Relaxed structures from a DFT study of the aqueous equilibrium [Cr(OH)(H2O)4]⁺ ⇌ [Cr(OH)2(H2O)2] + H2O + H⁺

They can include metastable forms and fragments. Learned potentials proposed many of the starting structures.

A dissolved species with 12 outer waters (1 Cr, 30 H and 16 O atoms, quintet), relaxed in B3LYP-D4 in a continuum of water:
47
pbc="F F F"
Cr 0.71 -0.557 0.362
O 0.96 -2.301 -0.549
O 2.457 0.155 -0.516
O -1.011 -1.067 1.193
O 0.631 1.245 1.385
H 0.671 -3.047 -0.003
H 2.602 1.126 -0.434
H 1.27 1.926 1.064
H -1.346 -1.946 0.934
H -0.245 1.708 1.512
H 2.713 -0.11 -1.442
O 0.152 -4.103 -4.081
H 0.977 -3.86 -3.592
H 0.049 -5.056 -3.94
O -1.721 2.473 1.693
H -1.935 2.303 2.644
H -2.284 1.836 1.179
O -2.929 0.501 0.295
H -3.764 0.177 0.662
H -2.222 -0.136 0.634
O 2.456 2.816 0.114
H 3.16 3.31 0.559
H 1.914 3.484 -0.388
O 3.106 -0.597 -3.012
H 2.896 -1.565 -2.965
H 4.06 -0.549 -3.177
O -2.21 1.715 4.272
H -1.832 0.803 4.15
H -1.635 2.144 4.923
O -1.206 -2.488 -2.184
H -0.391 -2.343 -1.632
H -0.897 -3.094 -2.891
O 2.277 -3.155 -2.609
H 2.974 -3.768 -2.333
H 1.802 -2.864 -1.757
O -1.178 -0.742 3.788
H -1.125 -0.894 2.789
H -1.731 -1.461 4.128
O -2.384 -3.444 0.109
H -2.024 -3.207 -0.782
H -2.036 -4.33 0.288
O -1.256 4.9 0.552
H -1.455 4.046 1.015
H -1.035 5.525 1.259
O 0.798 4.475 -1.197
H 0.062 4.676 -0.562
H 1.155 5.338 -1.457

A dissolved species with 12 outer waters (1 Cr, 30 H and 16 O atoms, quintet), relaxed in B3LYP-D4 in a continuum of water:
47
pbc="F F F"
Cr -0.426 -0.164 0.595
O -0.386 -1.652 -0.753
O 1.659 -0.331 0.752
O -2.344 0.279 0.21
O -0.372 1.419 1.982
H -1.281 -1.801 -1.106
H 2.122 0.302 1.359
H 0.16 2.2 1.683
H -2.832 -0.463 -0.188
H -1.286 1.747 2.17
H 2.047 -0.112 -0.136
O 1.232 3.347 0.971
H 1.085 4.292 1.121
H 1.09 3.19 0.001
O -0.26 -3.745 0.771
H -0.218 -2.967 0.114
H 0.538 -4.275 0.632
O 0.766 2.633 -1.606
H 0.917 3.301 -2.292
H -0.208 2.417 -1.652
O -2.835 -4.488 0.263
H -2.875 -5.287 -0.285
H -1.872 -4.349 0.448
O 1.298 -1.643 -2.75
H 0.613 -1.661 -2.001
H 0.79 -1.48 -3.559
O -1.863 2.041 -1.687
H -2.097 1.375 -0.963
H -2.392 2.829 -1.491
O 4.784 1.09 -0.175
H 5.252 1.838 -0.575
H 4.056 0.876 -0.804
O -3.271 -2.146 -1.128
H -3.197 -3.023 -0.678
H -3.784 -2.309 -1.933
O 3.13 1.586 2.013
H 3.806 1.496 1.302
H 2.55 2.316 1.707
O -3.072 1.81 2.175
H -2.952 1.197 1.38
H -3.424 2.636 1.814
O 2.545 0.508 -1.685
H 1.902 1.253 -1.741
H 2.144 -0.241 -2.198
O -0.725 -1.715 2.567
H -0.475 -2.555 2.117
H -0.04 -1.571 3.237

A dissolved species with 12 outer waters (1 Cr, 34 H and 18 O atoms, quintet), relaxed in B3LYP-D4 in a continuum of water:
53
pbc="F F F"
Cr 0.209 -0.283 -0.064
O -1.407 -1.482 -0.078
O 0.905 -1.284 1.642
O 1.908 0.796 -0.149
O 1.669 -2.606 -2.246
O -1.046 1.532 1.199
H -1.458 -2.001 -0.903
H 0.17 -1.718 2.138
H 1.437 -0.72 2.273
H 2.402 0.845 0.682
H 2.142 -1.744 -2.309
H 1.854 -2.917 -1.33
H -1.072 2.325 0.616
H -1.944 1.128 1.118
O -0.372 0.577 -1.891
H 0.132 1.413 -2.021
H -1.324 0.86 -1.884
O -1.038 -2.808 -2.636
H -1.304 -2.151 -3.297
H -0.061 -2.683 -2.536
O -3.343 0.124 0.638
H -3.68 -0.254 1.479
H -2.675 -0.557 0.307
O 1.267 2.839 -1.669
H 1.621 2.164 -1.013
H 1.815 2.725 -2.477
O 2.899 2.059 -3.8
H 2.401 1.845 -4.604
H 3.01 1.196 -3.327
O -3.772 -1.186 3.097
H -4.507 -1.816 3.14
H -2.976 -1.732 2.883
O -2.874 1.659 -1.684
H -2.427 2.464 -1.343
H -3.222 1.216 -0.883
O 0.191 2.082 3.538
H -0.339 1.881 2.722
H -0.371 1.811 4.279
O 3.099 -0.196 -2.247
H 4.02 -0.429 -2.057
H 2.724 0.181 -1.382
O -1.135 3.604 -0.656
H -0.263 3.477 -1.104
H -1.193 4.543 -0.428
O 2.292 0.417 3.119
H 2.662 0.113 3.961
H 1.566 1.051 3.361
O -1.47 -2.473 2.292
H -1.51 -2.218 1.304
H -1.452 -3.441 2.324
O 2.242 -3.371 0.372
H 1.794 -2.664 0.89
H 1.806 -4.193 0.643

A dissolved species with 12 outer waters (1 Cr, 34 H and 18 O atoms, quintet), relaxed in B3LYP-D4 in a continuum of water:
53
pbc="F F F"
Cr -0.02 -0.453 -0.626
O -1.407 -1.675 0.194
O 1.194 -0.779 1.099
O 1.408 0.753 -1.419
O 1.094 -2.565 -1.894
O -1.265 1.742 0.259
H -1.972 -2.129 -0.446
H 0.852 -1.558 1.601
H 2.141 -0.999 0.892
H 1.723 1.444 -0.81
H 1.906 -2.085 -2.153
H 1.386 -3.135 -1.148
H -1.051 2.534 -0.286
H -2.242 1.684 0.329
O -1.194 -0.211 -2.362
H -0.916 0.584 -2.871
H -2.176 -0.136 -2.218
O 3.308 -0.822 -2.12
H 2.607 -0.113 -1.889
H 3.912 -0.432 -2.768
O -0.223 3.875 -1.192
H 0.598 3.711 -0.678
H -0.094 3.367 -2.024
O -3.842 -0.092 -1.893
H -4.339 0.427 -2.543
H -3.971 0.377 -1.032
O 0.464 1.603 2.308
H 0.87 0.756 2.018
H -0.255 1.723 1.633
O 0.139 2.027 -3.255
H 0.751 1.546 -2.591
H 0.637 2.116 -4.08
O -3.936 1.118 0.555
H -3.688 0.427 1.237
H -4.664 1.635 0.93
O 3.658 -1.629 0.411
H 3.719 -1.322 -0.532
H 4.468 -1.334 0.853
O -2.99 -0.793 2.139
H -2.402 -0.393 2.819
H -2.377 -1.133 1.42
O 2.081 -3.989 0.353
H 1.354 -3.773 0.977
H 2.732 -3.267 0.478
O -1.351 0.431 4.059
H -0.88 -0.206 4.617
H -0.647 0.868 3.521
O 1.945 3.031 0.396
H 1.54 2.634 1.201
H 2.707 3.543 0.707
O -0.051 -3.061 1.886
H -0.704 -2.633 1.234
H -0.535 -3.238 2.706

A dissolved species with 12 outer waters (1 Cr, 34 H and 18 O atoms, quintet), relaxed in B3LYP-D4 in a continuum of water:
53
pbc="F F F"
Cr 0.135 -0.021 0.155
O -1.779 -0.665 0.329
O 0.888 -1.205 2.186
O 1.977 0.727 -0.208
O 0.622 -1.663 -1.08
O -0.434 1.693 1.216
H -2.117 -1.185 -0.419
H 0.099 -1.754 2.391
H 1.615 -1.835 1.953
H 2.353 1.261 0.517
H 1.595 -1.725 -1.224
H 0.185 -1.552 -1.977
H -0.013 2.549 0.947
H -1.409 1.831 1.194
O -0.965 1.45 -3.029
H -0.145 1.848 -2.658
H -1.708 1.864 -2.531
O 1.67 0.864 3.792
H 1.352 0.097 3.252
H 0.867 1.249 4.173
O 0.883 3.905 0.379
H 1.053 3.606 -0.55
H 0.445 4.766 0.319
O -0.764 -3.921 -0.165
H -0.163 -3.198 -0.452
H -1.074 -3.62 0.716
O -3.108 1.471 0.765
H -2.707 0.543 0.597
H -3.832 1.367 1.399
O 1.349 2.554 -1.933
H 1.679 1.811 -1.316
H 2.084 2.768 -2.526
O -1.534 -2.507 2.15
H -1.747 -1.764 1.491
H -2.278 -2.561 2.767
O 2.872 2.538 1.921
H 2.399 2.012 2.608
H 2.198 3.13 1.534
O 3.309 -1.359 -0.858
H 4.02 -1.212 -1.499
H 2.916 -0.448 -0.609
O 2.969 -2.82 1.417
H 2.655 -3.701 1.162
H 3.196 -2.373 0.566
O -0.788 -1.267 -3.275
H -1.575 -1.7 -2.877
H -0.928 -0.291 -3.178
O -2.656 -2.643 -1.749
H -2.083 -3.25 -1.219
H -3.445 -3.153 -1.984
O -3.055 2.679 -1.667
H -3.897 2.556 -2.13
H -3.182 2.254 -0.782

A dissolved species with 12 outer waters (1 Cr, 34 H and 18 O atoms, quintet), relaxed in B3LYP-D4 in a continuum of water:
53
pbc="F F F"
Cr 0.667 -0.637 0.818
O -1.14 -1.564 0.933
O 1.334 -1.696 2.533
O 2.475 0.297 0.706
O 1.514 -2.471 -0.755
O -0.252 1.177 2.499
H -1.322 -2.125 0.162
H 0.613 -2.266 2.894
H 2.113 -2.291 2.37
H 2.706 0.774 1.516
H 1.963 -3.12 -0.194
H 0.665 -2.896 -1.02
H -0.192 2.062 2.079
H -1.195 0.937 2.401
O 0.006 0.434 -0.915
H 0.741 0.998 -1.26
H -0.748 1.057 -0.716
O 1.774 4.341 -0.407
H 1.494 4.894 -1.152
H 2.014 3.465 -0.808
O 3.533 -3.19 2.007
H 3.345 -4.02 1.542
H 3.943 -2.593 1.325
O -3.739 -0.06 -3.179
H -4.118 -0.122 -4.069
H -3.704 0.91 -2.98
O -1.153 -1.031 -3.004
H -0.727 -0.484 -2.306
H -2.072 -0.68 -3.082
O -1.017 -3.272 -1.519
H -1.213 -4.081 -2.014
H -1.143 -2.52 -2.158
O -0.98 -3.057 3.057
H -1.157 -2.503 2.226
H -1.523 -2.66 3.754
O -2.017 2.08 -0.278
H -2.441 1.491 0.397
H -1.507 2.748 0.238
O 4.438 -1.372 0.224
H 5.264 -0.939 0.484
H 3.708 -0.695 0.407
O 2.288 1.848 -1.315
H 2.483 1.259 -0.497
H 2.959 1.639 -1.982
O -2.793 0.287 1.586
H -2.237 -0.518 1.291
H -3.654 -0.046 1.876
O -0.313 3.663 1.182
H -0.591 4.439 1.691
H 0.446 3.963 0.615
O -3.549 2.581 -2.461
H -2.982 2.481 -1.654
H -3.008 3.083 -3.089
